Relaxed crystal structures

MoO2 (Pnma), relaxed in r2SCAN:
{"group": "Pnma", "cell": {"a": 9.662, "b": 14.145, "c": 4.764}, "sites": [["Mo", "4c", 0.613, 0.25, 0.0164], ["Mo", "8d", 0.3844, 0.1609, -0.0015], ["Mo", "8d", 0.1168, 0.0404, 0.0057], ["O", "4c", 0.4533, 0.25, 0.292], ["O", "4c", 0.2899, 0.25, 0.7419], ["O", "8d", 0.5508, 0.1442, 0.7677], ["O", "8d", 0.7029, 0.1525, 0.2819], ["O", "8d", 0.9498, 0.0594, 0.2473], ["O", "8d", 0.2982, 0.045, 0.7779]]}
